Relaxed structures: amorphous SiO2/HfO2 with an oxide layer of 50% B and 50% Ba

Each slab has the added oxide between SiO2 below and HfO2 above. Learned potentials melted, quenched and relaxed it. DFT then relaxed only its middle, for up to 12 steps.

A slab (B4Ba4Hf24O106Si24), relaxed in r2SCAN:
162
Lattice="10.5 0 0 0 10.5 0 0 0 29" pbc="T T F"
O 4.816 9.271 5.135
O 5.303 1.534 5.262
O 7.318 10.379 5.347
O 2.946 6.941 5.359
O 1.127 8.597 5.449
O 5.71 4.229 5.563
Si 5.718 0.02 5.709
O 1.994 0.681 5.779
O 5.503 6.865 5.843
O 0.053 6.23 5.926
Si 4.252 7.87 5.851
Si 1.434 7.113 6.044
Si 5.011 2.874 6.144
O 3.381 3.003 6.11
O 7.854 5.862 6.061
O 9.991 10.393 6.053
O 0.699 2.908 6.219
O 8.59 2.023 6.336
Si 6.28 5.552 6.35
Si 1.025 9.971 6.278
Si 8.499 0.38 6.359
Si 2.096 2.129 6.535
Si 9.253 5.872 6.894
Si 9.8 2.844 7.066
O 5.594 0.103 7.332
O 3.852 8.416 7.318
O 9.397 4.352 7.432
O 5.571 2.79 7.688
O 1.685 7.072 7.664
O 1.512 9.627 7.808
O 8.112 10.235 7.802
O 6.005 5.307 7.951
O 2.183 1.842 8.139
O 9.069 6.907 8.157
Si 2.499 8.381 8.2
O 10.091 1.973 8.403
Si 6.66 10.375 8.514
Si 5.738 3.947 8.827
Si 0.985 1.837 9.213
O 6.145 9.032 9.235
O 6.822 1.01 9.663
O 4.375 3.886 9.73
O 2.98 8.249 9.71
Si 9.106 7.054 9.78
O 6.946 3.866 9.935
O 0.963 0.51 10.145
O 1.101 3.12 10.192
O 10.35 8.043 10.233
O 9.465 5.591 10.384
O 7.706 7.544 10.543
Si 6.417 8.558 10.749
O 3.525 5.906 11.027
O 9.057 0.745 11.134
Si 3.45 7.508 11.07
Si 7.45 0.816 11.16
Si 4.036 4.397 11.242
O 5.002 7.997 11.367
Si 0.099 0.493 11.522
Si 6.936 3.76 11.572
O 6.829 9.874 11.652
Si 1.268 3.185 11.802
Si 0.497 8.052 11.756
O 7.026 2.167 11.977
O 2.851 3.569 12.016
Si 9.594 5.372 12
O 2.114 7.807 11.991
O 5.458 4.293 12.075
O 8.111 4.661 12.302
O 0.286 9.581 12.308
O 0.706 1.753 12.387
O 0.311 4.361 12.384
O 10.164 6.854 12.496
O 4.167 6.559 14.049
O 8.527 10.293 14.082
O 2.774 1.273 14.54
B 4.119 7.642 14.681
B 7.99 9.348 14.697
O 9.192 5.927 14.816
Ba 5.376 1.095 14.937
Ba 6.662 5.373 15.051
Ba 1.68 5.467 15.067
Ba 0.455 0.391 15.218
B 2.533 2.455 15.159
O 1.205 2.933 15.343
O 7.336 8.468 15.333
O 4.01 8.684 15.375
O 7.185 2.938 15.473
O 3.634 3.239 15.568
O 0.096 7.721 15.642
B 9.518 6.833 15.729
O 8.868 6.883 17.009
O 9.387 1.712 17.171
O 5.67 7.11 17.235
O 5.564 1.844 17.324
O 2.281 7.096 17.252
O 2.09 9.622 17.331
O 2.208 1.851 17.424
Hf 7.5 2.965 17.395
O 9.229 4.249 17.362
O 2.114 4.426 17.438
O 5.711 4.387 17.366
O 9.229 9.47 17.376
O 5.692 9.655 17.362
Hf 0.527 8.302 17.636
Hf 3.964 8.326 17.637
Hf 7.37 8.342 17.635
Hf 0.467 3.021 17.688
Hf 3.931 3.09 17.681
Hf 9.221 0.426 18.844
Hf 2.198 0.472 18.913
Hf 5.681 0.501 18.889
O 7.485 1.538 18.926
Hf 9.109 5.59 18.858
Hf 5.71 5.715 18.873
Hf 2.2 5.751 18.906
O 0.347 6.802 18.931
O 3.962 6.881 19.099
O 7.456 6.872 19.062
O 0.428 1.592 19.17
O 3.939 1.613 19.19
O 7.44 4.319 19.3
O 3.929 4.363 19.322
O 0.446 9.548 19.334
O 7.427 9.549 19.311
O 3.908 9.561 19.281
O 0.405 4.307 19.351
O 2.179 0.213 20.997
O 5.675 0.209 20.998
O 9.18 0.208 21.003
O 2.182 5.463 21.004
O 5.677 5.459 21.007
O 9.177 5.458 21.007
O 2.174 2.936 21.199
O 5.676 2.935 21.198
O 9.18 2.932 21.198
O 2.175 8.187 21.202
O 5.678 8.182 21.197
O 9.177 8.183 21.194
Hf 0.427 4.047 21.491
Hf 3.926 4.049 21.492
Hf 7.429 4.048 21.489
Hf 0.426 9.299 21.483
Hf 3.928 9.297 21.485
Hf 7.426 9.298 21.484
Hf 2.176 1.46 22.584
Hf 5.675 1.461 22.582
Hf 9.177 1.462 22.585
Hf 2.176 6.713 22.588
Hf 5.678 6.71 22.589
Hf 9.177 6.715 22.586
O 0.434 0.167 22.957
O 3.928 0.167 22.956
O 7.42 0.17 22.954
O 0.425 2.607 23.017
O 3.923 2.607 23.012
O 7.428 2.609 23.009
O 0.433 5.419 22.961
O 3.927 5.416 22.966
O 7.429 5.418 22.962
O 0.423 7.86 23.011
O 3.928 7.856 23.01
O 7.428 7.86 23.01

A slab (B4Ba4Hf24O106Si24), relaxed in r2SCAN:
162
Lattice="10.5 0 0 0 10.5 0 0 0 29" pbc="T T F"
O 3.835 1.949 5.147
O 5.42 7.312 5.146
O 4.566 9.791 5.229
O 7.179 9.641 5.307
O 4.214 4.76 5.394
O 2.009 0.063 5.58
O 0.617 8.298 5.637
O 9.753 10.49 5.639
O 2.869 7.014 5.685
Si 5.799 8.831 5.712
Si 3.579 0.453 5.79
O 0.619 5.64 5.773
Si 4.319 6.324 5.889
O 7.817 1.751 5.996
Si 3.627 3.347 5.993
Si 8.202 0.136 6.119
Si 0.658 9.84 6.135
O 2.006 3.444 6.17
Si 1.352 7.005 6.233
O 9.778 3.491 6.281
Si 0.667 4.243 6.603
Si 8.435 2.931 6.981
O 5.976 8.555 7.305
O 3.978 0.544 7.368
O 4.425 3.103 7.389
O 7.401 4.099 7.504
O 4.625 6.351 7.492
O 0.725 9.852 7.744
O 8.092 10.269 7.714
O 1.272 7.04 7.867
Si 4.677 1.736 8.227
O 0.771 4.534 8.202
O 8.822 2.155 8.348
Si 5.634 7.336 8.318
O 6.238 1.427 8.551
Si 7.788 0.97 8.762
O 6.863 6.361 8.768
Ba 9.134 8.166 8.873
Si 7.244 4.798 8.977
Si 1.39 5.782 8.991
O 2.953 9.342 9.182
Si 1.432 9.895 9.293
O 4.204 2.146 9.717
O 8.707 5.003 9.661
O 2.732 5.26 9.693
O 5.016 7.897 9.664
O 1.467 0.916 9.813
O 6.134 4.057 9.838
O 0.483 8.919 10.098
O 8.104 0.285 10.162
O 0.451 6.176 10.344
Si 3.841 8.781 10.461
Si 5.163 3.038 10.704
O 1.586 3.223 10.947
Si 9.315 5.586 11.069
O 2.779 7.672 11.111
Si 2.636 4.396 11.156
O 8.794 7.161 11.245
O 10.016 1.621 11.329
Si 1.164 1.653 11.272
O 4.143 3.974 11.544
O 4.39 9.733 11.544
Si 8.855 0.569 11.624
O 6.14 2.143 11.562
Si 1.536 6.898 11.676
O 9.311 9.613 12.111
O 2.084 5.488 12.222
O 9.253 4.768 12.353
Si 9.425 8.082 12.5
O 1.78 1.097 12.597
O 0.481 7.6 12.628
O 7.865 1.111 12.739
B 6.872 2.063 12.763
O 6.618 2.8 13.81
O 8.562 7.698 13.781
Ba 3.588 10.421 14.061
Ba 6.906 5.451 14.293
O 2.014 4.108 14.825
B 9.086 7.646 15.119
B 1.101 5.05 15.337
Ba 0.407 2.079 15.435
O 10.136 8.472 15.38
O 5.624 9.372 15.433
O 4.953 3.643 15.582
O 1.708 6.278 15.554
O 4.76 6.483 15.636
O 10.385 4.666 15.728
Hf 3.535 4.908 15.919
O 8.496 6.749 15.896
O 7.159 0.598 15.993
Hf 6.567 2.523 16.037
O 8.023 3.793 16.118
O 2.591 0.944 16.187
O 2.873 8.575 16.212
B 6.475 9.985 16.34
Hf 1.04 7.963 16.691
Hf 4.674 8.111 16.8
Hf 8.96 5.178 17.29
O 6.445 9.36 17.593
O 2.766 4.592 17.669
O 0.1 6.564 17.769
O 6.178 2.483 17.897
O 0.882 2.13 17.95
O 0.919 9.588 17.961
Hf 2.439 0.673 18.107
O 7.283 5.801 18.113
O 4.705 7.204 18.536
O 4.015 9.945 18.614
O 3.518 2.331 18.988
O 9.686 4.359 19.047
Si 2.997 3.904 19.107
O 9.378 0.853 19.61
Hf 0.001 2.493 19.64
Hf 5.96 5.998 19.561
Hf 5.699 9.488 19.557
Hf 5.563 2.649 19.705
O 4.386 4.517 19.687
Hf 10.483 6.465 19.794
O 9.337 8 19.792
Hf 10.443 9.692 19.776
O 1.451 0.719 20.134
O 6.379 0.758 20.123
O 1.698 4.073 20.079
O 6.808 4.146 20.218
O 1.421 7.725 20.164
O 6.637 7.795 20.215
O 0.301 2.492 21.814
O 5.546 2.508 21.813
O 0.304 5.995 21.816
O 5.55 5.998 21.813
O 0.298 9.501 21.809
O 5.548 9.495 21.806
O 2.825 2.502 22.012
O 8.075 2.501 22.008
O 2.828 5.999 22.009
O 8.08 5.996 22.002
O 2.825 9.5 22.001
O 8.072 9.497 22.012
Hf 1.71 0.749 22.295
Hf 6.962 0.75 22.294
Hf 1.712 4.25 22.3
Hf 6.959 4.25 22.298
Hf 1.712 7.75 22.293
Hf 6.961 7.745 22.294
Hf 4.296 2.501 23.399
Hf 9.546 2.497 23.396
Hf 4.297 6 23.398
Hf 9.545 5.995 23.396
Hf 4.296 9.499 23.389
Hf 9.548 9.496 23.394
O 0.339 0.745 23.768
O 3.149 0.748 23.82
O 5.588 0.751 23.761
O 8.399 0.75 23.822
O 0.339 4.245 23.77
O 8.398 4.25 23.824
O 3.148 4.253 23.83
O 5.59 4.252 23.773
O 5.59 7.75 23.765
O 8.399 7.742 23.822
O 0.339 7.752 23.762
O 3.149 7.753 23.82

A slab (B4Ba4Hf24O106Si24), relaxed in r2SCAN:
162
Lattice="10.5 0 0 0 10.5 0 0 0 29" pbc="T T F"
O 3.696 0.195 5.284
O 1.957 2.213 5.322
O 0.95 10.071 5.371
O 6.264 9.827 5.484
Si 2.177 0.62 5.744
O 9.173 5.46 5.748
O 7.103 7.134 5.657
O 8.821 9.131 5.667
O 6.562 4.452 5.752
O 1.336 4.87 5.838
O 0.394 7.495 5.999
Si 5.102 0.3 6.141
O 3.919 3.954 6.097
Si 7.304 8.705 6.112
Si 2.313 3.588 6.188
Si 7.601 5.665 6.195
Si 10.387 9.056 6.155
O 5.554 1.892 6.26
Si 0.138 5.901 6.349
Si 5.445 3.518 6.555
O 2.238 0.575 7.353
O 4.855 10.169 7.625
O 2.057 3.175 7.736
O 6.982 8.707 7.726
O 10.259 9.547 7.698
O 7.612 5.646 7.817
O 0.058 5.784 7.963
O 5.776 3.847 8.144
Si 1.889 1.726 8.42
O 4.657 7.613 8.53
Si 5.565 8.991 8.49
O 2.983 5.598 8.684
O 0.335 1.472 8.816
Si 6.919 4.729 8.948
Si 10.296 10.442 9.026
Si 1.345 5.807 9.077
Si 4.29 6.307 9.438
O 8.824 0.102 9.746
O 2.837 1.399 9.726
O 8.046 3.943 9.723
O 1.35 7.321 9.665
O 5.78 5.634 9.801
O 5.87 9.674 9.921
O 0.994 4.769 10.247
O 3.088 9.267 10.231
O 0.658 9.836 10.247
Si 2.408 7.897 10.757
Si 3.032 0.249 10.871
O 6.069 1.897 10.899
O 3.666 6.837 10.853
Si 5.889 0.297 11.089
Si 8.67 0.494 11.332
Si 8.332 3.609 11.288
O 8.752 2.09 11.49
B 0.635 10.363 11.539
O 4.4 0.301 11.764
Si 0.576 4.458 11.8
O 9.415 4.659 11.834
O 7.265 10.363 11.899
O 1.833 0.339 11.992
O 6.976 4.013 12.06
O 1.645 8.094 12.173
O 9.951 10.466 12.188
Si 5.786 2.879 12.252
O 0.967 3.065 12.349
O 4.376 3.503 12.372
Ba 6.955 6.743 12.531
O 0.979 5.659 12.83
Si 1.412 7.084 13.445
O 6.376 2.01 13.552
O 5.301 8.151 13.685
O 8.639 8.25 13.666
Ba 2.767 2.313 13.928
O 2.865 6.859 14.108
O 0.277 7.521 14.522
Si 4.061 7.843 14.633
B 9.441 8.023 14.702
O 7.129 5.505 14.783
B 6.6 2.527 14.855
O 3.307 9.261 14.926
Ba 6.965 9.955 15.059
Ba 9.767 4.626 15.155
O 5.497 3.199 15.386
O 7.743 2.233 15.513
O 1.376 3.291 15.763
O 4.427 0.929 15.958
O 4.635 7.06 15.975
O 8.962 8.22 15.996
Hf 5.762 5.157 16.056
Si 3.214 10.355 16.12
O 1.783 0.565 16.178
O 4.019 4.418 17.161
Hf 1.142 2.253 17.324
Hf 4.911 2.408 17.477
O 9.85 3.456 17.463
O 6.687 3.756 17.481
O 9.699 6.072 17.478
O 3.549 9.473 17.465
O 9.909 0.926 17.597
O 6.495 6.277 17.641
O 6.482 8.809 17.565
O 6.567 1.079 17.671
Hf 8.254 7.442 17.76
Hf 8.268 2.275 17.886
O 3.075 1.815 18.078
Hf 4.766 7.712 18.056
O 2.785 6.947 18.255
O 1.442 3.927 18.824
B 1.669 7.454 18.898
Hf 3.25 4.83 19.007
Hf 10.034 4.877 19.026
O 1.283 8.78 18.958
O 8.576 8.959 19.006
Hf 6.562 10.171 19.146
Hf 3.167 0.024 19.198
Hf 6.597 4.856 19.24
Hf 10.142 10.214 19.182
O 4.874 3.659 19.378
O 8.311 3.679 19.422
O 4.808 9.026 19.547
O 1.293 0.887 19.63
O 4.913 1.008 19.588
O 8.318 0.959 19.611
O 4.873 6.254 19.578
O 8.244 6.275 19.597
O 1.027 6.459 19.629
O 3.063 5.105 21.279
O 6.564 5.104 21.276
O 10.06 5.103 21.278
O 3.055 10.354 21.279
O 6.56 10.354 21.279
O 10.058 10.354 21.28
O 3.064 2.381 21.479
O 6.565 2.383 21.476
O 10.063 2.382 21.477
O 3.063 7.633 21.474
O 6.561 7.632 21.471
O 10.063 7.631 21.474
Hf 1.312 1.27 21.765
Hf 4.815 1.272 21.764
Hf 8.313 1.269 21.765
Hf 1.313 6.521 21.761
Hf 4.812 6.52 21.759
Hf 8.312 6.52 21.758
Hf 3.064 3.856 22.866
Hf 6.565 3.859 22.864
Hf 10.063 3.856 22.865
Hf 3.061 9.107 22.864
Hf 6.561 9.104 22.863
Hf 10.061 9.106 22.864
O 1.313 5.151 23.234
O 4.815 5.152 23.233
O 8.312 5.155 23.236
O 1.31 10.401 23.238
O 4.809 10.402 23.235
O 8.311 10.403 23.24
O 1.312 2.71 23.293
O 4.816 2.712 23.29
O 8.313 2.713 23.29
O 1.311 7.961 23.286
O 4.812 7.96 23.287
O 8.31 7.961 23.283

A slab (B4Ba4Hf24O106Si24), relaxed in r2SCAN:
162
Lattice="10.5 0 0 0 10.5 0 0 0 29" pbc="T T F"
O 8.274 3.358 5.082
O 6.327 1.685 5.163
O 5.627 4.313 5.397
O 10.084 5.055 5.491
O 4.597 10.316 5.523
O 1.891 0.118 5.622
Si 6.782 3.162 5.654
O 0.167 2.249 5.796
Si 9.652 3.538 5.938
O 1.067 7.062 5.944
O 9.786 10.264 5.923
O 9.02 7.674 5.963
O 7.184 9.766 6.025
Si 5.993 0.391 6.091
O 3.303 5.57 6.238
O 3.271 8.268 6.163
Si 3.222 9.884 6.243
Si 0.534 0.724 6.325
Si 10.114 6.482 6.301
Si 8.67 9.215 6.454
Si 4.653 4.762 6.663
Si 2.508 6.942 6.655
O 6.888 3.154 7.282
O 4.352 3.371 7.499
O 9.363 3.619 7.521
O 5.704 0.952 7.615
O 5.41 5.811 7.629
O 3.261 10.345 7.795
O 9.987 6.098 7.893
O 0.81 0.624 7.955
Si 5.638 2.513 8.088
O 8.748 9.251 8.075
O 2.224 7.022 8.248
Si 9.175 4.836 8.56
O 6.569 7.898 8.573
Si 2.168 0.381 8.845
O 7.698 5.417 8.824
Si 6.348 6.304 8.829
Si 7.776 8.755 9.251
O 2.468 1.812 9.599
O 5.79 2.776 9.657
Si 1.869 6.8 9.793
O 9.698 4.108 9.903
O 1.523 5.225 9.924
O 7.164 10.066 10.004
O 2.206 9.805 10.077
O 8.559 7.696 10.209
O 5.663 6.111 10.268
O 0.605 7.677 10.356
O 3.088 7.051 10.799
Si 0.412 4.543 10.867
O 4.657 10.157 10.952
Si 2.479 2.282 11.168
Si 9.799 7.286 11.221
Si 5.521 2.857 11.253
Si 6.22 10.408 11.285
Si 3.105 10.003 11.439
O 3.915 2.971 11.493
O 1.221 3.276 11.536
O 10.144 5.74 11.732
O 6.238 1.476 11.809
Si 5.899 5.845 11.837
O 6.097 4.211 11.974
O 2.494 0.903 12.067
O 7.216 6.621 12.398
Si 3.197 7.176 12.434
O 6.792 9.365 12.399
O 9.303 8.145 12.521
O 3.089 8.845 12.563
O 4.705 6.519 12.696
Si 7.706 8.101 12.9
O 9.373 2.334 13.318
O 2.239 6.495 13.467
B 9.363 1.255 13.948
O 7.48 8.229 14.483
O 9.36 0.23 14.694
Ba 9.429 4.195 15.239
O 4.057 1.01 15.422
O 9.316 7.087 15.451
B 8.264 7.948 15.587
Ba 3.024 5.815 15.843
B 4.094 2.179 15.874
Ba 1.337 0.274 15.995
Ba 6.85 0.416 16.038
B 0.065 7.046 16.128
O 0.632 5.836 16.239
O 4.191 3.343 16.356
O 0.61 2.661 16.52
O 0.679 8.21 16.544
O 7.876 2.687 16.565
O 7.832 8.529 16.703
O 2.647 1.888 18.274
O 5.863 1.875 18.265
Hf 0.929 3.208 18.34
O 2.588 4.458 18.312
O 2.675 7.15 18.314
Hf 7.582 3.185 18.403
O 9.496 4.154 18.403
O 5.952 4.442 18.364
O 9.498 7.08 18.424
O 5.961 7.191 18.41
O 2.521 9.661 18.352
O 5.946 9.692 18.379
O 9.59 9.655 18.418
Hf 0.769 8.271 18.645
Hf 4.266 3.107 18.703
Hf 7.791 8.27 18.724
Hf 4.292 8.32 18.872
O 0.569 1.598 19.588
O 7.943 1.564 19.615
Hf 2.496 0.528 19.835
Hf 6.014 0.538 19.853
Hf 9.523 5.616 19.884
Hf 2.523 5.748 19.918
Hf 6.037 5.749 19.93
Hf 9.534 0.364 19.963
O 0.808 6.858 20.096
O 4.261 1.643 20.176
O 7.771 6.833 20.173
O 7.729 4.34 20.339
O 0.823 4.358 20.318
O 4.271 6.905 20.291
O 4.255 4.355 20.352
O 0.821 9.616 20.363
O 4.251 9.65 20.372
O 7.739 9.606 20.355
O 2.521 0.256 22.022
O 6.022 0.259 22.024
O 9.513 0.26 22.024
O 2.522 5.507 22.027
O 6.023 5.511 22.029
O 9.514 5.511 22.029
O 2.525 2.981 22.218
O 6.026 2.983 22.224
O 9.524 2.984 22.221
O 2.524 8.23 22.22
O 6.024 8.232 22.224
O 9.523 8.233 22.222
Hf 0.775 4.096 22.51
Hf 4.275 4.096 22.509
Hf 7.774 4.101 22.512
Hf 0.774 9.344 22.506
Hf 4.276 9.345 22.507
Hf 7.773 9.35 22.51
Hf 2.525 1.508 23.605
Hf 6.025 1.51 23.609
Hf 9.523 1.511 23.608
Hf 2.524 6.759 23.61
Hf 6.025 6.76 23.613
Hf 9.523 6.761 23.613
O 0.772 0.215 23.975
O 4.273 0.214 23.978
O 7.772 0.216 23.985
O 0.776 2.656 24.035
O 4.274 2.655 24.035
O 7.775 2.658 24.036
O 0.773 5.465 23.981
O 4.274 5.465 23.983
O 7.772 5.467 23.991
O 0.775 7.907 24.035
O 4.274 7.907 24.037
O 7.775 7.909 24.038

A slab (B4Ba4Hf24O106Si24), relaxed in r2SCAN:
162
Lattice="10.5 0 0 0 10.5 0 0 0 30" pbc="T T F"
O 10.432 10.447 5.469
O 2.629 0.649 5.57
O 0.204 5.222 5.567
O 7.85 9.579 5.593
O 0.784 2.546 5.748
O 2.8 4.302 5.687
O 5.471 4.987 5.799
O 8.093 5.905 5.758
O 9.876 7.841 5.921
O 6.049 7.687 5.952
O 5.212 10.276 5.966
Si 1.084 0.961 6.051
Si 1.238 4.073 6.148
Si 9.383 9.387 6.162
O 4.524 2.376 6.283
Si 6.55 6.152 6.265
Si 9.622 6.257 6.268
Si 4.026 0.804 6.439
Si 4.257 4.004 6.382
Si 6.425 9.243 6.35
O 1.032 0.646 7.639
O 1.184 4.244 7.76
O 9.28 9.691 7.768
O 4.113 4.438 7.94
O 6.723 6.075 7.86
O 9.85 6.064 7.886
O 3.598 0.367 7.972
O 6.734 9.429 7.953
Si 8.024 10.09 8.716
Si 2.177 0.593 8.761
O 7.815 1.216 8.806
Si 0.467 5.274 8.78
O 2.713 2.188 9.108
O 5.628 2.714 9.086
Si 4.023 3.237 9.141
Si 7.148 5.866 9.403
O 1.41 6.384 9.537
O 8.063 4.57 9.69
O 8.069 7.155 9.823
Si 6.669 1.807 9.919
O 1.931 9.983 9.85
O 0.155 4.204 9.953
O 5.744 5.794 10.223
Ba 5.018 8.446 10.196
O 7.85 9.569 10.233
O 3.809 4.029 10.498
O 5.761 0.654 10.653
O 10.16 8.938 10.666
Si 8.686 8.296 10.829
O 7.339 2.653 11.134
Si 1.943 6.529 11.102
O 3.547 6.413 11.204
Si 1.113 9.443 11.181
Si 8.106 4.081 11.264
Si 4.624 5.158 11.352
Si 0.472 4.002 11.539
O 1.79 8.054 11.569
O 3.514 1.465 11.696
O 1.329 2.755 12.014
O 1.177 5.411 11.996
Si 4.842 0.629 12.064
O 9.468 3.783 12.081
O 7.484 5.306 12.089
O 1.216 0.14 12.236
O 8.441 7.805 12.315
O 4.371 9.608 12.265
Si 2.159 1.481 12.626
O 5.884 7.443 12.6
O 4.942 4.664 12.791
Si 7.297 6.731 12.955
O 5.739 1.17 13.276
O 2.584 1.585 14.128
O 2.6 7.808 14.142
Hf 4.584 8.408 14.065
B 6.5 0.42 14.22
O 7.697 6.401 14.424
O 7.63 1.094 14.567
O 6.106 9.693 14.599
Ba 6.958 3.779 14.679
B 2.235 8.688 15.129
Ba 3.143 4.529 15.203
O 4.838 6.917 15.289
O 3.281 9.659 15.296
B 8.609 1.2 15.611
O 9.144 2.473 15.629
Ba 8.9 8.161 15.892
O 1.111 8.685 15.887
O 4.912 2.358 16.002
Hf 3.122 1.073 16.199
O 0.774 4.982 16.331
O 8.959 0.18 16.386
O 1.722 2.398 16.434
O 6.033 5.34 16.518
B 5.403 6.571 16.488
Hf 0.008 3.18 17.008
O 6.957 1.272 17.535
Si 5.569 2.055 17.523
O 5.344 7.362 17.578
O 2.189 0.072 17.713
O 3.241 4.528 17.771
O 4.382 1.019 17.916
O 2.652 7.463 17.926
O 8.373 4.027 18.031
O 7.989 7.073 18.004
Hf 1.156 8.86 18.025
Hf 1.544 5.639 18.107
Hf 6.957 5.392 18.357
O 9.953 1.878 18.501
O 5.609 3.321 18.524
O 9.738 9.337 18.486
O 0.16 7.07 18.624
Hf 8.449 0.499 18.677
O 0.406 4.159 18.82
Hf 4.216 7.396 19.308
Hf 3.279 0.27 19.495
O 5.315 5.68 19.476
Hf 3.979 4.074 19.619
Hf 8.956 7.67 19.612
O 4.543 9.301 19.587
Hf 9.179 3.443 19.815
O 2.953 2.257 19.923
O 2.661 5.741 19.907
O 1.809 9.344 19.891
O 7.737 9.312 19.951
O 8.149 1.783 20.18
O 8.123 5.682 20.189
O 5.455 7.494 21.285
O 0.205 3.923 21.382
O 5.4 4.147 21.426
O 0.144 7.39 21.415
O 0.367 0.479 21.576
O 5.581 0.543 21.614
O 2.846 4.046 21.616
O 2.769 7.508 21.556
O 2.786 0.39 21.702
Hf 1.946 2.254 21.843
Hf 6.772 9.203 21.849
O 8.041 3.747 21.906
Hf 1.739 5.709 21.862
Hf 1.657 9.205 21.926
Hf 6.982 5.573 22.033
O 8.017 7.599 22.077
O 8.092 0.115 22.502
Hf 6.893 2.052 22.992
Hf 4.256 7.481 22.971
Hf 9.62 3.933 23.09
Hf 4.375 4.182 23.125
Hf 9.678 7.274 23.127
Hf 4.308 0.295 23.223
Hf 9.853 0.595 23.223
O 3.532 2.259 23.294
O 0.616 2.258 23.369
O 0.426 5.685 23.431
O 5.604 6.011 23.407
O 5.551 9.018 23.419
O 3.112 5.799 23.46
O 3.001 9.142 23.532
O 8.486 5.625 23.55
O 0.024 9.169 23.575
O 8.703 2.205 23.931
O 6.064 3.538 23.911
O 5.833 0.985 24.231

A slab (B4Ba4Hf24O106Si24), relaxed in r2SCAN:
162
Lattice="10.5 0 0 0 10.5 0 0 0 29" pbc="T T F"
O 8.019 7.15 5.13
O 6.321 9.27 5.235
O 5.318 6.712 5.382
O 4.869 4.063 5.523
O 8.17 0.663 5.585
Si 6.573 7.713 5.708
O 5.598 1.404 5.757
O 0.346 6.641 5.777
O 3.066 2.214 5.935
Si 6.651 0.181 6.022
O 2.818 5.676 6.028
Si 4.449 5.534 6.122
O 0.367 1.914 6.173
Si 9.285 6.987 6.168
Si 4.62 2.615 6.255
O 8.524 3.012 6.354
Si 9.27 1.555 6.45
O 1.88 10.378 6.5
Si 1.857 1.486 6.732
Si 1.638 6.504 6.779
O 9.398 8.479 6.821
O 8.886 5.684 7.051
O 2.342 7.92 7.099
O 6.735 7.722 7.328
Si 8.494 4.187 7.467
O 6.513 10.289 7.62
O 4.791 5.529 7.718
Si 1.972 9.331 7.734
O 9.37 0.597 7.773
O 4.869 2.918 7.856
Si 9.541 9.507 8.077
O 7.057 4.287 8.167
O 1.124 5.967 8.245
O 2.27 1.735 8.32
Si 6.81 8.898 8.438
O 9.59 3.572 8.495
Si 5.484 4.293 8.512
O 0.569 9.319 8.57
O 3.149 9.835 8.726
O 8.305 9.125 9.056
Si 3.034 0.8 9.476
O 5.839 8.714 9.693
Si 0.579 6.174 9.76
O 9.517 6.62 9.816
Si 10.113 3.464 10.025
O 4.386 1.255 10.088
O 0.464 2.13 10.143
O 5.39 4.392 10.071
Ba 6.83 1.385 10.326
O 0.615 4.678 10.416
O 7.321 5.921 10.363
O 1.449 7.248 10.579
B 0.358 0.901 10.714
B 8.579 6.16 10.729
O 1.925 0.494 10.806
O 8.821 3.374 11.03
O 9.916 0.178 11.162
O 3.713 8.333 11.204
Si 5.332 8.408 11.223
Si 5.903 5.385 11.325
O 5.761 6.98 11.78
Si 2.331 7.792 11.82
O 9.046 5.748 12.012
O 4.401 4.944 12.058
O 5.926 9.625 12.118
Si 2.256 0.143 12.424
Si 8.38 4.261 12.368
O 6.778 4.481 12.39
O 1.735 9.095 12.611
O 6.107 1.723 12.692
O 3.779 0.305 12.829
O 2.369 6.484 12.838
Si 5.382 0.365 13.092
Si 3.38 5.21 13.2
O 1.491 1.287 13.296
O 2.488 3.869 13.561
O 8.791 3.689 13.774
Si 1.939 2.481 14.371
Ba 0.24 5.329 14.394
O 4.146 5.7 14.556
O 5.696 0.172 14.671
O 4.501 8.063 14.705
Ba 6.051 3.426 14.767
O 7.874 8.815 14.93
B 3.785 6.983 15.06
O 0.641 2.897 15.184
O 3.068 1.921 15.37
Ba 9.376 1.073 15.542
B 8.065 7.603 15.494
O 9.256 6.945 15.721
Hf 5.922 9.026 15.766
O 2.673 6.998 15.861
O 6.862 7.071 16.004
O 7.588 2.408 16.84
O 4.546 0.098 17.343
O 1.291 0.212 17.272
Hf 2.947 1.359 17.313
O 7.216 10.098 17.251
O 4.687 2.712 17.366
O 0.949 5.228 17.424
O 4.935 8.078 17.357
O 7.944 5.176 17.555
O 4.483 5.543 17.66
Hf 9.688 6.403 17.668
Hf 6.205 1.427 17.806
Hf 2.576 6.601 17.808
Hf 6.332 6.655 18.016
O 0.649 7.78 17.996
O 8.312 7.658 18.294
O 2.532 2.855 18.641
O 9.783 2.842 18.846
Hf 1.123 9.544 18.891
Hf 8.051 3.841 19.012
Hf 4.487 4.02 18.963
O 2.847 8.164 19.025
Hf 4.536 9.274 18.999
Hf 0.898 3.957 19.057
Hf 7.858 9.393 19.056
O 6.318 2.804 19.289
O 2.843 0.174 19.424
O 9.723 10.206 19.385
O 6.216 0.176 19.521
O 2.691 5.294 19.487
O 6.221 5.28 19.527
O 9.742 5.365 19.502
O 6.19 8.097 19.464
O 0.989 4.163 21.144
O 4.484 4.165 21.146
O 7.994 4.167 21.146
O 0.984 9.414 21.139
O 4.494 9.415 21.14
O 7.989 9.417 21.139
O 0.993 1.442 21.327
O 4.487 1.443 21.332
O 7.99 1.442 21.332
O 0.99 6.689 21.337
O 4.489 6.691 21.334
O 7.987 6.691 21.335
Hf 2.739 0.325 21.618
Hf 6.238 0.326 21.62
Hf 9.74 0.323 21.619
Hf 2.739 5.572 21.629
Hf 6.238 5.575 21.626
Hf 9.738 5.573 21.629
Hf 0.991 2.907 22.725
Hf 4.488 2.908 22.727
Hf 7.992 2.908 22.725
Hf 0.989 8.158 22.723
Hf 4.49 8.16 22.723
Hf 7.989 8.162 22.724
O 6.238 1.761 23.148
O 9.742 1.758 23.145
O 2.735 4.199 23.102
O 6.239 4.201 23.097
O 9.743 4.201 23.103
O 2.736 9.449 23.086
O 6.241 9.454 23.095
O 9.738 9.453 23.094
O 2.739 1.755 23.152
O 2.741 7.009 23.155
O 6.237 7.012 23.152
O 9.737 7.011 23.152
